Relaxed structures: F-43m GaAs(110) on P63/mmc Al5C3N(0001)

4 cells of GaAs(110) on 10 of Al5C3N(0001), with [001] along [1-100]; the film is strained by +4.0% and +1.8% in the plane and −1.1% along its normal. The learned potential PET-MAD placed the film on the substrate, for up to three pairs of terminations. DFT then relaxed up to 6 Å on each side of the interface, with the rest of the substrate held and the rest of the film rigid, and the same atoms of each slab alone.

The strained slab of F-43m GaAs(110) alone (48 As and 48 Ga atoms), relaxed in r2SCAN+rVV10:
96
Lattice="0 5.7543 0 -16.6113 0 0 0 0 35.84" pbc="T T F"
As -12.869 2.53 6.866
As -8.716 2.528 6.868
As -4.562 2.528 6.868
As -0.409 2.53 6.866
Ga -14.945 1.374 7.521
Ga -10.794 1.374 7.522
Ga -6.639 1.374 7.522
Ga -2.485 1.374 7.522
Ga -12.867 3.829 8.966
Ga -8.715 3.828 8.967
Ga -4.561 3.828 8.967
Ga -0.409 3.829 8.966
As -14.944 5.231 9.038
As -10.791 5.231 9.039
As -6.638 5.231 9.039
As -2.485 5.231 9.039
Ga -14.944 0.977 11.022
Ga -10.792 0.977 11.022
Ga -6.639 0.977 11.022
Ga -2.486 0.977 11.022
As -12.868 2.392 10.996
As -8.715 2.391 10.996
As -4.562 2.391 10.996
As -0.409 2.392 10.996
Ga -12.868 3.843 12.984
Ga -8.716 3.843 12.984
Ga -4.563 3.843 12.984
Ga -0.41 3.843 12.984
As -14.945 5.251 12.983
As -10.792 5.251 12.983
As -6.639 5.251 12.983
As -2.486 5.251 12.983
Ga -14.945 0.966 14.959
Ga -10.792 0.966 14.959
Ga -6.639 0.966 14.959
Ga -2.486 0.966 14.959
As -12.868 2.374 14.959
As -8.716 2.374 14.959
As -4.563 2.374 14.959
As -0.41 2.374 14.959
Ga -12.868 3.843 16.934
Ga -8.716 3.843 16.934
Ga -4.563 3.843 16.934
Ga -0.41 3.843 16.934
As -14.945 5.251 16.934
As -10.792 5.251 16.934
As -6.639 5.251 16.934
As -2.486 5.251 16.934
Ga -14.945 0.966 18.909
Ga -10.792 0.966 18.909
Ga -6.639 0.966 18.909
Ga -2.486 0.966 18.909
As -12.868 2.374 18.909
As -8.716 2.374 18.909
As -4.563 2.374 18.909
As -0.41 2.374 18.909
Ga -12.868 3.843 20.884
Ga -8.716 3.843 20.884
Ga -4.563 3.843 20.884
Ga -0.41 3.843 20.884
As -14.945 5.251 20.884
As -10.792 5.251 20.884
As -6.639 5.251 20.884
As -2.486 5.251 20.884
Ga -14.945 0.966 22.859
Ga -10.792 0.966 22.859
Ga -6.639 0.966 22.859
Ga -2.486 0.966 22.859
As -12.868 2.374 22.859
As -8.716 2.374 22.859
As -4.563 2.374 22.859
As -0.41 2.374 22.859
Ga -12.867 3.854 24.824
Ga -8.714 3.854 24.824
Ga -4.561 3.854 24.824
Ga -0.408 3.854 24.824
As -14.945 5.276 24.845
As -10.792 5.276 24.845
As -6.639 5.276 24.845
As -2.486 5.276 24.845
As -12.87 2.357 26.807
As -8.717 2.357 26.807
As -4.565 2.357 26.807
As -0.412 2.357 26.807
Ga -14.945 0.954 26.881
Ga -10.792 0.954 26.881
Ga -6.639 0.954 26.881
Ga -2.486 0.954 26.881
Ga -12.875 4.242 28.345
Ga -8.722 4.242 28.345
Ga -4.569 4.242 28.345
Ga -0.417 4.242 28.345
As -14.953 5.411 28.988
As -10.8 5.411 28.988
As -6.647 5.411 28.988
As -2.494 5.411 28.988

The interface (100 Al, 48 As, 60 C, 48 Ga and 20 N atoms), relaxed in r2SCAN+rVV10:
276
Lattice="0 5.7543 0 -16.6113 0 0 0 0 57.6" pbc="T T F"
Al -14.951 2.876 6.881
Al -11.629 2.876 6.881
Al -8.306 2.876 6.881
Al -4.984 2.876 6.881
Al -1.662 2.876 6.881
Al -13.29 5.753 6.881
Al -9.967 5.753 6.881
Al -6.645 5.753 6.881
Al -3.323 5.753 6.881
Al -0.001 5.753 6.881
C -13.29 1.917 7.124
C -9.967 1.917 7.124
C -6.645 1.917 7.124
C -3.323 1.917 7.124
C 0 1.917 7.124
C -14.951 4.794 7.124
C -11.628 4.794 7.124
C -8.306 4.794 7.124
C -4.984 4.794 7.124
C -1.662 4.794 7.124
Al -16.608 1.916 9.066
Al -13.286 1.916 9.066
Al -9.963 1.916 9.066
Al -6.641 1.916 9.066
Al -3.319 1.916 9.066
Al -14.947 4.793 9.066
Al -11.624 4.793 9.066
Al -8.302 4.793 9.066
Al -4.98 4.793 9.066
Al -1.658 4.793 9.066
C -14.949 2.875 10.073
C -11.627 2.875 10.073
C -8.305 2.875 10.073
C -4.983 2.875 10.073
C -1.66 2.875 10.073
C -13.288 5.753 10.073
C -9.966 5.753 10.073
C -6.644 5.753 10.073
C -3.321 5.753 10.073
C 0.001 5.753 10.073
Al -14.95 0.958 11.058
Al -11.627 0.958 11.058
Al -8.305 0.958 11.058
Al -4.983 0.958 11.058
Al -1.661 0.958 11.058
Al -13.289 3.835 11.058
Al -9.966 3.835 11.058
Al -6.644 3.835 11.058
Al -3.322 3.835 11.058
Al 0 3.835 11.058
C -14.95 0.959 12.971
C -11.628 0.959 12.971
C -8.306 0.959 12.971
C -4.983 0.959 12.971
C -1.661 0.959 12.971
C -13.289 3.836 12.971
C -9.967 3.836 12.971
C -6.644 3.836 12.971
C -3.322 3.836 12.971
C 0 3.836 12.971
Al -13.289 0 13.263
Al -9.967 0 13.263
Al -6.644 0 13.263
Al -3.322 0 13.263
Al 0 0 13.263
Al -14.95 2.877 13.263
Al -11.628 2.877 13.263
Al -8.306 2.877 13.263
Al -4.983 2.877 13.263
Al -1.661 2.877 13.263
N -13.289 0 15.254
N -9.967 0 15.254
N -6.644 0 15.254
N -3.322 0 15.254
N 0 0 15.254
Al -14.95 0.959 15.254
Al -11.628 0.959 15.254
Al -8.306 0.959 15.254
Al -4.983 0.959 15.254
Al -1.661 0.959 15.254
N -14.95 2.877 15.254
N -11.628 2.877 15.254
N -8.306 2.877 15.254
N -4.983 2.877 15.254
N -1.661 2.877 15.254
Al -13.289 3.836 15.254
Al -9.967 3.836 15.254
Al -6.644 3.836 15.254
Al -3.322 3.836 15.254
Al 0 3.836 15.254
Al -13.289 0 17.244
Al -9.967 0 17.244
Al -6.644 0 17.244
Al -3.322 0 17.244
Al 0 0 17.244
Al -14.95 2.877 17.244
Al -11.628 2.877 17.244
Al -8.306 2.877 17.244
Al -4.983 2.877 17.244
Al -1.661 2.877 17.244
C -14.95 0.959 17.536
C -11.628 0.959 17.536
C -8.306 0.959 17.536
C -4.983 0.959 17.536
C -1.661 0.959 17.536
C -13.289 3.836 17.536
C -9.967 3.836 17.536
C -6.644 3.836 17.536
C -3.322 3.836 17.536
C 0 3.836 17.536
Al -14.95 0.959 19.452
Al -11.628 0.959 19.452
Al -8.306 0.959 19.452
Al -4.983 0.959 19.452
Al -1.661 0.959 19.452
Al -13.289 3.836 19.452
Al -9.967 3.836 19.452
Al -6.644 3.836 19.452
Al -3.322 3.836 19.452
Al 0 3.836 19.452
C -13.289 0 20.443
C -9.967 0 20.443
C -6.644 0 20.443
C -3.322 0 20.443
C 0 0 20.443
C -14.95 2.877 20.443
C -11.628 2.877 20.443
C -8.306 2.877 20.443
C -4.983 2.877 20.443
C -1.661 2.877 20.443
Al -13.295 1.921 21.433
Al -9.964 1.922 21.429
Al -6.636 1.92 21.44
Al -3.32 1.917 21.441
Al -0.008 1.919 21.442
Al -14.959 4.796 21.439
Al -11.63 4.805 21.43
Al -8.299 4.801 21.434
Al -4.976 4.789 21.448
Al -1.665 4.787 21.451
C -13.29 1.926 23.346
C -9.966 1.928 23.342
C -3.321 1.914 23.349
C -11.628 4.816 23.346
C -6.643 1.921 23.354
C -0.002 1.918 23.355
C -14.954 4.801 23.355
C -8.303 4.809 23.35
C -4.979 4.788 23.365
C -1.663 4.783 23.37
Al -13.296 0.012 23.648
Al -9.963 0.014 23.642
Al -11.629 2.893 23.64
Al -6.634 0.01 23.662
Al -3.32 0.014 23.681
Al -0.008 0.011 23.671
Al -14.96 2.874 23.666
Al -8.298 2.884 23.652
Al -4.971 2.858 23.689
Al -1.668 2.851 23.698
Al -13.273 1.938 25.544
Al -9.974 1.943 25.525
Al -14.949 4.795 25.529
Al -11.627 4.81 25.528
Al -8.306 4.803 25.528
Al -4.984 4.784 25.531
Al -1.661 4.779 25.533
Al -6.666 1.927 25.602
N -11.622 2.907 25.637
N -13.292 0.011 25.705
N -9.965 0.017 25.709
Al -16.592 1.919 25.653
Al -3.328 1.912 25.718
N -14.927 2.89 25.674
N -8.325 2.899 25.654
N -5 2.876 25.704
N -1.653 2.869 25.717
N -3.321 5.732 25.698
N -0.002 5.74 25.698
N -6.641 5.75 25.699
As -15.975 1.544 28.618
As -3.475 1.518 28.617
As -11.801 1.583 28.643
As -7.606 1.566 28.627
Ga -13.864 0.377 29.175
Ga -9.715 0.383 29.152
Ga -5.568 0.361 29.217
Ga -1.404 0.353 29.235
Ga -15.938 2.865 30.697
Ga -11.788 2.877 30.719
Ga -7.643 2.871 30.707
Ga -3.486 2.861 30.69
As -13.872 4.271 30.744
As -9.711 4.28 30.735
As -1.41 4.246 30.769
As -5.556 4.254 30.761
Ga -13.868 0.018 32.729
Ga -9.713 0.018 32.727
Ga -5.561 0.018 32.734
Ga -1.408 0.018 32.737
As -15.942 1.428 32.716
As -11.79 1.43 32.724
As -7.638 1.429 32.719
As -3.485 1.425 32.713
Ga -15.943 2.885 34.697
Ga -11.79 2.885 34.697
Ga -7.637 2.885 34.697
Ga -3.485 2.885 34.697
As -13.867 4.294 34.697
As -9.714 4.294 34.697
As -5.561 4.294 34.697
As -1.408 4.294 34.697
Ga -13.867 0.008 36.672
Ga -9.714 0.008 36.672
Ga -5.561 0.008 36.672
Ga -1.408 0.008 36.672
As -15.943 1.417 36.672
As -11.79 1.417 36.672
As -7.638 1.417 36.672
As -3.485 1.417 36.672
Ga -15.943 2.885 38.647
Ga -11.79 2.885 38.647
Ga -7.637 2.885 38.647
Ga -3.485 2.885 38.647
As -13.867 4.294 38.647
As -9.714 4.294 38.647
As -5.561 4.294 38.647
As -1.408 4.294 38.647
Ga -13.867 0.008 40.622
Ga -9.714 0.008 40.622
Ga -5.561 0.008 40.622
Ga -1.408 0.008 40.622
As -15.943 1.417 40.622
As -11.79 1.417 40.622
As -7.638 1.417 40.622
As -3.485 1.417 40.622
Ga -15.943 2.885 42.597
Ga -11.79 2.885 42.597
Ga -7.637 2.885 42.597
Ga -3.485 2.885 42.597
As -13.867 4.294 42.597
As -9.714 4.294 42.597
As -5.561 4.294 42.597
As -1.408 4.294 42.597
Ga -13.867 0.008 44.572
Ga -9.714 0.008 44.572
Ga -5.561 0.008 44.572
Ga -1.408 0.008 44.572
As -15.943 1.417 44.572
As -11.79 1.417 44.572
As -7.638 1.417 44.572
As -3.485 1.417 44.572
Ga -15.942 2.897 46.538
Ga -11.789 2.897 46.538
Ga -7.636 2.897 46.538
Ga -3.483 2.897 46.538
As -13.867 4.318 46.558
As -9.714 4.318 46.558
As -5.561 4.318 46.558
As -1.408 4.318 46.558
As -15.945 1.399 48.52
As -11.792 1.399 48.52
As -7.639 1.399 48.52
As -3.486 1.399 48.52
Ga -13.867 5.75 48.594
Ga -9.714 5.75 48.594
Ga -5.561 5.75 48.594
Ga -1.408 5.75 48.594
Ga -15.95 3.284 50.058
Ga -11.797 3.284 50.058
Ga -7.644 3.284 50.058
Ga -3.491 3.284 50.058
As -13.874 4.453 50.701
As -9.722 4.453 50.701
As -5.569 4.453 50.701
As -1.416 4.453 50.701
